Relaxed point defects in Ca2HfO4 (Pbam)

Each is one defect in a periodic cell, named by the atoms that it adds and removes. Nearby atoms may have rearranged, and its site needn't be the most stable one. Unless it was free, the lattice is the bulk crystal's, which may come from another functional.

Al in place of one Hf atom (AlCa24Hf11O48, charge +1), loosely relaxed in r2SCAN:
84
Lattice="5.7093 0 9.7891 -5.7093 0 9.7891 5.7093 -9.8473 0" pbc="T T T"
O 0.901 -1.284 1.267
O 4.95 -7.995 1.637
Hf 2.861 -4.916 1.636
Al 5.514 -9.678 1.813
O 1.545 -4.429 3.226
Ca 2.488 -1.685 3.233
O -1.274 -0.449 3.182
O 6.902 -9.346 3.253
Ca 3.221 -8.05 3.263
O 4.133 -5.363 3.261
O 0.778 -1.898 4.841
Hf 5.706 -9.837 4.854
O 4.887 -7.956 4.903
O 2.05 -6.804 4.892
Hf 2.839 -4.911 4.889
O 3.621 -3.012 4.872
O 6.997 -9.415 6.5
Ca 3.219 -8.091 6.531
Ca 0.386 -6.74 6.548
Ca 6.071 -6.709 6.528
O 4.134 -5.354 6.511
O 1.565 -4.485 6.536
Ca 5.327 -3.176 6.497
Ca -0.374 -3.149 6.521
Ca 2.445 -1.805 6.513
O -1.306 -0.44 6.529
Hf 5.719 -9.843 8.127
O -2.021 -3.063 8.112
O 4.929 -7.946 8.161
O 2.072 -6.85 8.206
O 7.795 -6.828 8.172
Hf 2.861 -4.939 8.154
O 3.657 -3.036 8.161
O 0.791 -1.894 8.16
Ca -3.092 -1.87 9.677
O 6.993 -9.405 9.791
Ca 8.966 -8.105 9.819
Ca 3.3 -8.037 9.814
Ca 6.12 -6.695 9.79
Ca 0.358 -6.634 9.824
O 4.153 -5.378 9.781
O -1.56 -5.345 9.797
O 1.584 -4.481 9.798
O 7.29 -4.423 9.794
Ca -0.331 -3.163 9.789
Ca 5.324 -3.131 9.753
Ca 2.494 -1.75 9.796
O -1.289 -0.414 9.777
O 4.399 -0.404 9.839
O -4.448 -0.014 10.247
Hf 5.713 -9.844 11.404
O 4.934 -7.946 11.426
O 2.09 -6.829 11.401
O 7.784 -6.802 11.423
Hf 2.867 -4.931 11.426
O -2.092 -2.997 11.419
O 3.718 -3.043 11.423
O 0.795 -1.892 11.42
O 1.571 -4.489 13.04
Ca -0.384 -3.149 13.046
Ca 2.484 -1.764 13.037
O 6.996 -9.406 13.069
Ca 3.207 -8.096 13.056
Ca 0.384 -6.752 13.05
Ca 6.074 -6.701 13.056
O 4.149 -5.355 13.069
Ca 5.27 -3.197 13.122
O -1.291 -0.425 13.059
Hf 5.735 -9.832 14.675
O 4.911 -7.964 14.698
O 2.06 -6.827 14.691
Hf 2.833 -4.938 14.687
O 3.632 -3.036 14.686
O 0.776 -1.896 14.677
Ca 3.227 -8.056 16.327
O 4.136 -5.401 16.314
O 1.561 -4.499 16.322
Ca 2.461 -1.774 16.295
O 6.957 -9.422 16.362
O -1.333 -0.458 16.353
Hf 2.867 -4.944 17.935
O 0.79 -1.902 17.936
Hf -0.164 -0.1 17.942
O 4.994 -7.987 18.011

Al in place of one Hf atom (AlCa64Hf31O128, charge -1), relaxed in r2SCAN:
224
Lattice="11.4187 -9.8473 0 11.4187 9.8473 0 0 -9.8473 13.0522" pbc="T T T"
Ca 11.813 -6.794 0.03
O 9.87 -5.386 0.01
O 7.28 -4.495 0.002
O 12.992 -4.485 0.003
Ca 11.048 -3.165 0
Ca 5.315 -3.138 0.001
Ca 16.751 -3.146 -0.001
Ca 8.189 -1.789 0
Ca 13.892 -1.774 -0.001
Ca 19.613 -1.755 0.007
Ca 2.437 -1.717 0.03
O 21.569 -0.462 0.032
O 4.427 -0.439 0.002
O 18.412 0.44 0.002
O 1.273 0.463 0.024
Ca 20.4 1.72 0.03
Ca 3.226 1.756 0.007
Ca 8.946 1.776 -0.001
Ca 14.649 1.79 0
Ca 6.087 3.148 -0.001
Ca 17.523 3.14 0.001
Ca 11.79 3.166 0
O 9.846 4.486 0.003
O 15.558 4.497 0.002
O 12.968 5.386 0.01
Ca 11.026 6.793 0.03
Al 11.41 -9.851 1.635
O 10.699 -8.121 1.632
O 7.801 -6.839 1.631
O 13.521 -6.814 1.631
Hf 8.575 -4.94 1.631
Hf 14.278 -4.92 1.632
O 3.618 -3.007 1.632
O 9.355 -3.04 1.631
O 15.061 -3.019 1.632
O 20.736 -3.033 1.632
O 6.496 -1.9 1.631
O 12.201 -1.897 1.631
O 17.906 -1.891 1.632
O 0.719 -1.726 1.632
Hf 5.719 0.001 1.631
Hf 11.419 0.001 1.632
Hf 17.12 0.001 1.632
O 4.932 1.892 1.631
O 10.637 1.898 1.632
O 16.342 1.901 1.632
O 7.777 3.02 1.631
O 13.483 3.041 1.632
Hf 8.56 4.922 1.631
Hf 14.262 4.942 1.632
O 10.152 -10.31 3.23
O 12.689 -9.384 3.237
Ca 8.981 -8.126 3.233
Ca 11.813 -6.793 3.233
Ca 2.437 -1.718 3.233
Ca 11.026 6.793 3.233
Ca 14.644 -8.091 3.256
Ca 6.104 -6.707 3.262
Ca 17.506 -6.7 3.264
O 4.139 -5.35 3.261
O 9.87 -5.386 3.253
O 15.574 -5.349 3.266
O 7.28 -4.495 3.261
O 12.992 -4.485 3.26
O 18.683 -4.497 3.266
Ca 11.048 -3.165 3.263
Ca 5.315 -3.138 3.261
Ca 16.751 -3.146 3.264
Ca 8.189 -1.789 3.263
Ca 13.892 -1.775 3.264
Ca 19.613 -1.755 3.256
O 4.427 -0.438 3.26
O 10.128 -0.436 3.265
O 15.831 -0.431 3.265
O 7.007 0.433 3.265
O 12.71 0.437 3.265
O 18.412 0.439 3.261
Ca 8.946 1.776 3.264
Ca 14.649 1.79 3.263
Ca 11.79 3.166 3.263
O 9.846 4.486 3.26
O 12.968 5.387 3.253
Hf 11.42 -9.846 4.797
O 12.209 -11.741 4.894
O 10.628 -7.953 4.894
O 16.347 -7.955 4.893
O 7.786 -6.832 4.889
O 13.498 -6.821 4.89
O 19.201 -6.822 4.897
Hf 2.842 -4.901 4.889
Hf 8.577 -4.945 4.889
Hf 14.272 -4.924 4.889
Hf 19.984 -4.922 4.889
O 3.633 -3.013 4.889
O 9.353 -3.041 4.89
O 15.056 -3.024 4.897
O 20.759 -3.025 4.89
O 6.496 -1.899 4.893
O 12.201 -1.898 4.895
O 17.91 -1.892 4.893
Hf 5.713 -0.001 4.894
Hf 11.419 0.001 4.91
Hf 17.125 0.002 4.894
O 10.637 1.899 4.895
O 16.342 1.9 4.893
O 13.485 3.043 4.89
Ca 11.036 -12.982 6.512
Ca 8.187 -11.62 6.523
Ca 13.887 -11.609 6.516
O 10.124 -10.287 6.521
O 15.842 -10.284 6.525
O 6.996 -9.409 6.525
O 12.713 -9.406 6.521
Ca 8.95 -8.085 6.516
Ca 14.65 -8.073 6.523
Ca 6.092 -6.699 6.522
Ca 11.801 -6.711 6.512
Ca 17.51 -6.699 6.525
O 4.141 -5.352 6.519
O 9.859 -5.365 6.528
O 15.566 -5.358 6.528
O 21.273 -5.361 6.524
O 1.56 -4.481 6.529
O 7.278 -4.494 6.519
O 12.983 -4.485 6.524
O 18.69 -4.488 6.528
Ca 5.327 -3.147 6.522
Ca 11.039 -3.146 6.53
Ca 16.746 -3.147 6.525
Ca 8.187 -1.783 6.525
Ca 13.889 -1.772 6.53
O 10.127 -0.439 6.529
O 15.835 -0.435 6.527
O 7.002 0.436 6.527
O 12.711 0.44 6.529
Ca 8.949 1.773 6.53
Ca 14.65 1.784 6.525
Ca 11.799 3.147 6.531
Hf 11.418 -9.847 8.117
O 9.346 -12.878 8.157
O 6.493 -11.743 8.158
O 12.202 -11.745 8.154
Hf 5.709 -9.847 8.158
Hf 17.128 -9.847 8.158
O 4.926 -7.95 8.157
O 10.635 -7.948 8.154
O 16.344 -7.95 8.158
O 2.073 -6.815 8.158
O 7.781 -6.823 8.155
O 13.492 -6.815 8.157
O 19.199 -6.824 8.16
Hf 2.853 -4.918 8.158
Hf 8.566 -4.928 8.158
Hf 14.272 -4.918 8.157
Hf 19.985 -4.928 8.157
O 3.638 -3.023 8.155
O 9.346 -3.031 8.158
O 15.057 -3.023 8.16
O 6.493 -1.896 8.157
O 12.202 -1.898 8.161
Hf 11.418 0 8.198
O 10.636 1.899 8.161
Ca 11.802 -16.559 9.803
O 9.859 -15.212 9.787
O 12.983 -14.332 9.791
Ca 11.039 -12.994 9.784
Ca 8.187 -11.63 9.79
Ca 13.889 -11.619 9.785
O 4.423 -10.285 9.79
O 10.127 -10.286 9.786
O 15.835 -10.282 9.788
O 7.003 -9.411 9.788
O 12.711 -9.407 9.786
O 18.414 -9.409 9.79
Ca 3.231 -8.074 9.792
Ca 8.949 -8.074 9.785
Ca 14.65 -8.063 9.79
Ca 20.369 -8.085 9.8
Ca 6.091 -6.699 9.79
Ca 11.799 -6.7 9.785
Ca 17.511 -6.699 9.793
O 4.147 -5.357 9.787
O 9.854 -5.361 9.791
O 15.56 -5.353 9.796
O 7.272 -4.488 9.787
O 12.978 -4.482 9.787
O 18.697 -4.494 9.795
Ca 5.328 -3.147 9.79
Ca 11.036 -3.135 9.802
Ca 16.745 -3.147 9.793
Ca 8.188 -1.773 9.792
Ca 13.887 -1.761 9.8
O 10.124 -0.44 9.793
O 12.713 0.441 9.793
O 13.498 -16.668 11.424
Hf 8.577 -14.793 11.426
Hf 14.272 -14.772 11.426
O 9.353 -12.889 11.425
O 15.056 -12.871 11.418
O 6.496 -11.746 11.422
O 12.201 -11.745 11.42
O 17.91 -11.739 11.422
Hf 5.713 -9.848 11.421
Hf 11.419 -9.847 11.405
Hf 17.125 -9.845 11.421
O 4.928 -7.955 11.421
O 22.047 -7.953 11.421
O 10.637 -7.949 11.42
O 16.342 -7.948 11.422
O 7.782 -6.822 11.418
O 13.485 -6.805 11.425
O 19.205 -6.833 11.426
Hf 8.566 -4.922 11.426
Hf 14.261 -4.901 11.426
O 9.34 -3.025 11.425
O 15.051 -3.013 11.426
O 12.208 -1.894 11.421
Hf 11.42 0.001 11.52
O 15.574 -15.196 13.049
O 7.264 -4.497 13.049
O 10.128 -10.283 13.05
O 15.831 -10.279 13.051
O 7.007 -9.415 13.05
O 12.71 -9.41 13.05

Sb in place of one Hf atom (Ca24Hf11O48Sb, charge +1), loosely relaxed in r2SCAN:
84
Lattice="5.7093 0 9.7891 -5.7093 0 9.7891 5.7093 -9.8473 0" pbc="T T T"
O 4.964 -8.027 1.631
Hf 2.85 -4.92 1.631
O 0.748 -1.817 1.631
Sb -0.002 0 1.635
O 6.973 -9.4 3.172
O -1.262 -0.447 3.173
Ca 3.222 -8.065 3.268
O 4.145 -5.375 3.25
O 1.561 -4.471 3.253
Ca 2.488 -1.782 3.268
Hf 5.709 -9.844 4.928
O 4.925 -7.96 4.877
O 2.069 -6.817 4.89
Hf 2.853 -4.92 4.889
O 3.643 -3.026 4.891
O 0.784 -1.882 4.879
O 6.997 -9.41 6.499
Ca 3.24 -8.057 6.524
Ca 0.378 -6.693 6.525
Ca 6.087 -6.692 6.526
O 4.139 -5.363 6.52
O 1.569 -4.482 6.521
Ca -0.377 -3.153 6.524
Ca 5.332 -3.151 6.526
Ca 2.471 -1.791 6.524
O -1.287 -0.437 6.5
Hf 5.707 -9.846 8.174
O 4.929 -7.951 8.153
O 2.07 -6.824 8.159
O 7.778 -6.818 8.16
Hf 2.853 -4.923 8.157
O -2.067 -3.027 8.158
O 3.641 -3.023 8.161
O 0.781 -1.891 8.151
O 7.005 -9.414 9.781
Ca 3.241 -8.059 9.794
Ca 8.933 -8.065 9.783
Ca 0.393 -6.686 9.78
Ca 6.087 -6.691 9.789
O -1.564 -5.373 9.8
O 4.143 -5.364 9.785
O 1.565 -4.48 9.788
O 7.273 -4.472 9.797
Ca -0.379 -3.151 9.786
Ca 5.318 -3.158 9.784
Ca -3.223 -1.784 9.782
Ca 2.468 -1.784 9.795
O -1.296 -0.43 9.782
O 1.26 -9.403 9.881
O 4.451 -0.444 9.879
Hf 5.71 -9.846 11.415
O 4.931 -7.949 11.42
O 2.069 -6.816 11.418
O 7.795 -6.827 11.42
Hf 2.856 -4.923 11.42
O -2.082 -3.019 11.42
O 3.639 -3.029 11.42
O 0.777 -1.896 11.42
Ca 3.242 -8.054 13.046
Ca 2.467 -1.784 13.045
O 6.999 -9.415 13.056
Ca 0.394 -6.689 13.059
Ca 6.086 -6.688 13.05
O 4.143 -5.364 13.053
O 1.566 -4.479 13.052
Ca -0.378 -3.153 13.052
Ca 5.318 -3.152 13.057
O -1.291 -0.427 13.057
Hf 5.71 -9.846 14.671
O 4.93 -7.952 14.687
O 2.069 -6.823 14.682
Hf 2.854 -4.923 14.682
O 3.64 -3.022 14.679
O 0.78 -1.892 14.688
O 7 -9.407 16.341
Ca 3.239 -8.057 16.316
O 4.139 -5.364 16.318
O 1.569 -4.483 16.318
Ca 2.47 -1.788 16.316
O -1.291 -0.437 16.342
Hf 5.711 -9.846 17.906
Hf 2.854 -4.922 17.95
O 4.927 -7.961 17.962
O 0.783 -1.884 17.962

Sb in place of one Hf atom (Ca64Hf31O128Sb, charge -1), relaxed in r2SCAN:
224
Lattice="11.4187 -9.8473 0 11.4187 9.8473 0 0 -9.8473 13.0522" pbc="T T T"
O 15.567 -5.362 0
O 7.275 -4.487 -0.001
O 12.985 -4.486 0.001
Ca 5.33 -3.147 0.001
Ca 11.034 -3.149 0
Ca 16.743 -3.148 0
Ca 8.186 -1.78 0
Ca 13.89 -1.778 0.003
O 4.441 -0.442 0.003
O 10.126 -0.438 0.008
O 12.712 0.438 0.008
O 18.397 0.443 0.003
Ca 8.948 1.779 0.003
Ca 14.653 1.78 0.001
Ca 6.095 3.149 0
Ca 11.805 3.149 0.001
Ca 17.508 3.147 0.001
O 9.853 4.486 0.001
O 15.563 4.486 0
O 7.271 5.362 0
Sb 11.417 -9.846 1.634
O 10.563 -7.813 1.632
O 7.76 -6.815 1.631
O 13.492 -6.83 1.631
Hf 8.575 -4.94 1.631
Hf 14.271 -4.93 1.631
O 3.66 -3.033 1.631
O 9.346 -3.032 1.631
O 15.054 -3.033 1.631
O 6.504 -1.895 1.631
O 12.2 -1.899 1.631
O 17.899 -1.897 1.631
Hf 5.718 -0.001 1.631
Hf 11.419 0 1.631
Hf 17.12 0.001 1.631
O 4.939 1.898 1.631
O 10.638 1.899 1.631
O 16.335 1.896 1.631
O 7.784 3.033 1.631
O 13.492 3.032 1.632
Hf 8.567 4.931 1.631
Hf 14.262 4.941 1.632
O 9.346 6.831 1.631
O 12.279 7.804 1.632
Ca 8.948 -8.084 3.284
Ca 14.666 -8.061 3.273
Ca 6.089 -6.7 3.262
Ca 11.795 -6.699 3.275
Ca 17.514 -6.698 3.263
O 4.144 -5.361 3.263
O 15.566 -5.362 3.262
O 9.857 -5.341 3.278
O 7.275 -4.486 3.263
O 12.985 -4.486 3.261
O 18.69 -4.485 3.263
Ca 5.33 -3.147 3.262
Ca 11.034 -3.149 3.261
Ca 16.743 -3.148 3.262
Ca 2.471 -1.761 3.283
Ca 8.186 -1.78 3.262
Ca 13.89 -1.779 3.26
Ca 19.591 -1.785 3.274
O 4.44 -0.442 3.26
O 10.126 -0.438 3.254
O 15.826 -0.438 3.266
O 7.012 0.438 3.266
O 12.712 0.438 3.254
O 18.398 0.443 3.26
Ca 8.948 1.779 3.26
Ca 14.652 1.78 3.262
Ca 11.805 3.149 3.262
O 9.853 4.486 3.262
O 12.98 5.339 3.28
Ca 11.044 6.699 3.274
O 10.039 -10.278 3.46
O 12.8 -9.414 3.461
O 12.191 -11.761 4.929
Hf 11.419 -9.846 4.927
O 16.352 -7.951 4.897
O 10.647 -7.932 4.929
O 7.779 -6.818 4.9
O 13.499 -6.806 4.91
O 19.198 -6.824 4.892
Hf 2.858 -4.925 4.895
Hf 8.561 -4.922 4.895
Hf 14.275 -4.921 4.897
Hf 19.982 -4.926 4.897
O 3.64 -3.029 4.9
O 9.342 -3.024 4.897
O 15.059 -3.023 4.892
O 20.757 -3.04 4.91
O 6.497 -1.897 4.897
O 12.2 -1.9 4.884
O 17.905 -1.896 4.897
Hf 5.715 -0.001 4.893
Hf 11.419 0 4.886
Hf 17.123 0.002 4.893
O 10.638 1.9 4.884
O 16.341 1.897 4.897
O 13.496 3.023 4.898
Ca 11.036 -12.998 6.54
Ca 8.19 -11.613 6.524
Ca 13.887 -11.62 6.538
O 15.842 -10.288 6.524
O 6.995 -9.406 6.524
Ca 8.95 -8.074 6.539
Ca 14.648 -8.081 6.524
Ca 6.091 -6.703 6.527
Ca 11.802 -6.696 6.541
Ca 17.508 -6.701 6.526
O 4.152 -5.359 6.53
O 9.854 -5.356 6.531
O 15.571 -5.353 6.525
O 21.27 -5.366 6.527
O 1.565 -4.491 6.532
O 7.267 -4.487 6.53
O 12.986 -4.48 6.527
O 18.686 -4.494 6.525
Ca 5.328 -3.144 6.527
Ca 11.035 -3.148 6.519
Ca 16.749 -3.146 6.526
Ca 8.184 -1.773 6.527
Ca 13.891 -1.777 6.518
O 10.122 -0.436 6.494
O 15.834 -0.437 6.529
O 7.003 0.437 6.529
O 12.716 0.436 6.494
Ca 8.947 1.777 6.517
Ca 14.653 1.773 6.528
Ca 11.803 3.148 6.519
O 10.12 -10.281 6.6
O 12.718 -9.413 6.601
O 12.2 -1.905 8.134
Hf 11.419 0 8.137
O 10.638 1.905 8.134
O 9.34 -12.877 8.161
O 12.2 -11.751 8.18
O 6.495 -11.742 8.154
Hf 5.71 -9.847 8.157
Hf 11.419 -9.847 8.178
Hf 17.128 -9.847 8.157
O 4.925 -7.952 8.161
O 16.343 -7.952 8.153
O 10.638 -7.942 8.18
O 2.079 -6.817 8.153
O 7.779 -6.822 8.16
O 13.498 -6.817 8.161
O 19.198 -6.822 8.155
Hf 2.859 -4.923 8.156
Hf 8.56 -4.925 8.156
Hf 14.278 -4.922 8.158
Hf 19.979 -4.925 8.158
O 3.641 -3.025 8.16
O 9.34 -3.03 8.153
O 15.059 -3.025 8.155
O 6.495 -1.895 8.161
O 10.119 -0.433 9.713
O 12.718 0.434 9.713
Ca 11.802 -16.544 9.774
O 9.854 -15.203 9.783
O 12.986 -14.327 9.788
Ca 11.035 -12.995 9.795
Ca 8.184 -11.621 9.787
Ca 13.891 -11.624 9.797
O 4.424 -10.289 9.791
O 10.122 -10.283 9.82
O 15.834 -10.284 9.785
O 7.004 -9.411 9.785
O 12.716 -9.412 9.82
O 18.414 -9.406 9.791
Ca 3.229 -8.082 9.79
Ca 8.947 -8.07 9.797
Ca 14.654 -8.074 9.787
Ca 20.369 -8.075 9.776
Ca 6.089 -6.701 9.789
Ca 11.803 -6.699 9.796
Ca 17.51 -6.703 9.788
O 4.152 -5.353 9.789
O 9.851 -5.367 9.787
O 15.571 -5.36 9.785
O 7.267 -4.494 9.789
O 12.984 -4.491 9.783
O 18.686 -4.488 9.785
Ca 11.035 -3.151 9.774
Ca 5.33 -3.146 9.788
Ca 16.747 -3.144 9.788
Ca 8.191 -1.765 9.791
Ca 13.887 -1.773 9.776
O 13.5 -16.653 11.404
Hf 8.562 -14.77 11.419
Hf 14.275 -14.768 11.417
O 9.342 -12.871 11.417
O 15.059 -12.87 11.422
O 6.497 -11.744 11.418
O 12.2 -11.747 11.431
O 17.905 -11.743 11.418
Hf 5.715 -9.849 11.422
Hf 11.419 -9.847 11.429
Hf 17.123 -9.846 11.422
O 4.933 -7.952 11.417
O 16.341 -7.95 11.418
O 10.638 -7.947 11.43
O 22.066 -7.932 11.385
O 7.779 -6.825 11.422
O 13.496 -6.824 11.417
O 19.198 -6.819 11.414
Hf 8.563 -4.926 11.417
Hf 14.277 -4.925 11.42
O 9.338 -3.041 11.405
O 15.059 -3.029 11.415
O 12.19 -1.915 11.385
Hf 11.419 0 11.389
O 1.383 -9.414 12.849
O 21.454 -10.277 12.851
Ca 11.795 -16.548 13.04
O 9.858 -15.188 13.036
Ca 2.47 -11.608 13.031
Ca 19.592 -11.633 13.041
O 15.826 -10.285 13.049
O 7.012 -9.409 13.049
Ca 3.247 -8.062 13.04
Ca 20.367 -8.086 13.03
O 12.98 -4.509 13.036
Ca 11.044 -3.149 13.04

Sb in place of one Hf atom (Ca64Hf31O128Sb, atomic moments summing to 0.8 μB), relaxed in r2SCAN:
224
Lattice="11.4187 -9.8473 0 11.4187 9.8473 0 0 -9.8473 13.0522" pbc="T T T"
O 9.857 -5.365 0
O 15.563 -5.363 0.001
O 7.274 -4.49 0.002
O 12.981 -4.49 -0.001
Ca 5.332 -3.147 0.001
Ca 11.038 -3.149 0.002
Ca 16.744 -3.149 0
Ca 8.185 -1.777 0.001
Ca 13.891 -1.776 0.002
O 4.426 -0.435 0.001
O 10.128 -0.437 0.004
O 15.833 -0.437 0
O 7.006 0.438 0
O 12.711 0.438 0.005
O 18.412 0.437 0.001
Ca 8.947 1.778 0.002
Ca 14.653 1.778 0.001
Ca 17.507 3.148 0.001
Ca 6.094 3.15 0.001
Ca 11.801 3.15 0.002
O 9.857 4.491 -0.001
O 15.564 4.491 0.002
O 7.275 5.364 0.001
O 12.981 5.365 0
Sb 11.419 -9.847 1.631
O 10.617 -7.928 1.632
O 7.782 -6.825 1.632
O 13.485 -6.825 1.632
Hf 8.566 -4.929 1.632
Hf 14.27 -4.927 1.632
O 3.637 -3.022 1.632
O 9.347 -3.032 1.631
O 15.053 -3.031 1.632
O 0.803 -1.919 1.631
O 6.496 -1.896 1.632
O 12.201 -1.897 1.632
O 17.905 -1.897 1.632
Hf 5.715 0.001 1.631
Hf 11.419 0.001 1.632
Hf 17.123 0 1.632
O 4.933 1.898 1.632
O 10.638 1.898 1.632
O 16.342 1.897 1.632
O 7.786 3.033 1.632
O 13.491 3.033 1.632
Hf 8.568 4.928 1.631
Hf 14.272 4.93 1.632
O 9.354 6.826 1.631
O 10.102 -10.287 3.321
O 12.736 -9.406 3.321
Ca 8.935 -8.078 3.279
Ca 14.664 -8.063 3.265
Ca 6.088 -6.699 3.262
Ca 11.805 -6.698 3.277
Ca 17.513 -6.697 3.263
O 4.145 -5.356 3.261
O 9.857 -5.365 3.263
O 15.563 -5.364 3.262
O 7.274 -4.49 3.261
O 12.981 -4.49 3.264
O 18.694 -4.483 3.262
Ca 5.331 -3.147 3.262
Ca 11.038 -3.149 3.261
Ca 16.744 -3.149 3.262
Ca 2.484 -1.768 3.278
Ca 8.186 -1.777 3.262
Ca 13.892 -1.776 3.261
Ca 19.593 -1.784 3.265
O 4.426 -0.436 3.262
O 10.127 -0.437 3.259
O 15.832 -0.437 3.263
O 7.006 0.438 3.263
O 12.711 0.438 3.259
O 18.412 0.437 3.262
Ca 8.947 1.778 3.261
Ca 14.653 1.778 3.262
Ca 11.8 3.15 3.261
O 9.857 4.491 3.264
O 12.981 5.365 3.263
Ca 11.033 6.699 3.276
O 12.201 -11.745 4.904
Hf 11.419 -9.847 4.927
O 10.637 -7.948 4.904
O 16.349 -7.95 4.895
O 7.78 -6.821 4.895
O 13.492 -6.818 4.901
O 19.201 -6.819 4.893
Hf 2.855 -4.921 4.894
Hf 8.565 -4.925 4.894
Hf 14.274 -4.923 4.897
Hf 19.983 -4.923 4.897
O 3.639 -3.025 4.895
O 9.347 -3.03 4.891
O 15.057 -3.027 4.893
O 20.765 -3.028 4.9
O 6.495 -1.896 4.893
O 12.201 -1.897 4.889
O 17.908 -1.896 4.895
Hf 5.714 0.001 4.895
Hf 11.419 0 4.886
Hf 17.125 0 4.895
O 10.637 1.898 4.889
O 16.343 1.897 4.893
O 13.491 3.03 4.892
Ca 11.039 -12.994 6.534
Ca 8.184 -11.621 6.527
Ca 13.892 -11.622 6.534
O 15.839 -10.284 6.524
O 6.999 -9.41 6.524
Ca 8.946 -8.071 6.534
Ca 14.654 -8.073 6.527
Ca 6.09 -6.7 6.525
Ca 11.799 -6.699 6.535
Ca 17.509 -6.7 6.527
O 4.146 -5.359 6.524
O 9.855 -5.36 6.525
O 15.566 -5.358 6.527
O 21.274 -5.36 6.527
O 1.564 -4.486 6.525
O 7.273 -4.487 6.524
O 12.983 -4.486 6.527
O 18.691 -4.488 6.527
Ca 5.33 -3.146 6.525
Ca 11.038 -3.148 6.521
Ca 16.748 -3.146 6.527
Ca 8.185 -1.776 6.524
Ca 13.893 -1.776 6.521
O 10.127 -0.437 6.513
O 15.835 -0.436 6.527
O 7.003 0.437 6.527
O 12.711 0.437 6.513
Ca 8.945 1.777 6.521
Ca 14.654 1.777 6.524
Ca 11.8 3.149 6.521
O 10.127 -10.284 6.554
O 12.711 -9.41 6.554
O 12.202 -1.897 8.148
Hf 11.419 0.001 8.14
O 10.636 1.898 8.147
O 9.347 -12.875 8.161
O 6.494 -11.743 8.158
O 12.202 -11.744 8.168
Hf 5.71 -9.847 8.158
Hf 11.419 -9.847 8.175
Hf 17.129 -9.847 8.158
O 4.926 -7.951 8.157
O 16.345 -7.951 8.158
O 10.636 -7.949 8.167
O 2.073 -6.819 8.154
O 7.781 -6.82 8.158
O 13.491 -6.819 8.161
O 19.2 -6.82 8.157
Hf 2.856 -4.923 8.156
Hf 8.564 -4.923 8.156
Hf 14.275 -4.923 8.159
Hf 19.982 -4.923 8.159
O 3.639 -3.026 8.158
O 9.347 -3.027 8.154
O 15.057 -3.026 8.157
O 6.494 -1.895 8.157
Ca 11.799 -16.547 9.781
O 9.855 -15.207 9.789
O 12.983 -14.333 9.788
Ca 11.038 -12.995 9.794
Ca 8.185 -11.623 9.791
Ca 13.893 -11.623 9.794
O 4.42 -10.284 9.791
O 10.127 -10.284 9.802
O 15.836 -10.283 9.788
O 7.003 -9.41 9.788
O 12.711 -9.41 9.802
O 18.418 -9.41 9.791
Ca 3.235 -8.073 9.788
Ca 8.945 -8.07 9.794
Ca 14.654 -8.07 9.791
Ca 20.365 -8.071 9.781
Ca 6.09 -6.7 9.789
Ca 11.8 -6.698 9.794
Ca 17.509 -6.7 9.79
O 4.147 -5.358 9.788
O 9.855 -5.36 9.788
O 15.565 -5.359 9.791
O 7.273 -4.488 9.788
O 12.983 -4.486 9.79
O 18.692 -4.487 9.791
Ca 5.33 -3.146 9.788
Ca 11.039 -3.147 9.781
Ca 16.748 -3.146 9.79
Ca 8.185 -1.773 9.788
Ca 13.892 -1.775 9.781
O 10.127 -0.436 9.761
O 12.711 0.437 9.761
O 13.492 -16.665 11.415
Hf 8.565 -14.773 11.421
Hf 14.274 -14.771 11.418
O 9.347 -12.877 11.424
O 15.057 -12.874 11.422
O 6.495 -11.743 11.422
O 12.201 -11.744 11.426
O 17.908 -11.743 11.42
Hf 5.714 -9.846 11.42
Hf 11.419 -9.847 11.429
Hf 17.125 -9.847 11.42
O 4.93 -7.95 11.42
O 10.637 -7.95 11.426
O 16.343 -7.95 11.422
O 22.056 -7.948 11.411
O 7.782 -6.819 11.422
O 13.491 -6.817 11.424
O 19.199 -6.822 11.42
Hf 8.564 -4.923 11.418
Hf 14.274 -4.921 11.421
O 9.347 -3.029 11.415
O 15.058 -3.025 11.42
O 12.201 -1.898 11.411
Hf 11.419 0.001 11.388
Ca 11.805 -16.545 13.039
Ca 2.484 -11.616 13.036
Ca 19.593 -11.631 13.05
O 21.52 -10.285 12.994
O 1.318 -9.407 12.994
Ca 3.245 -8.063 13.05
Ca 20.354 -8.078 13.036
Ca 11.033 -3.15 13.038
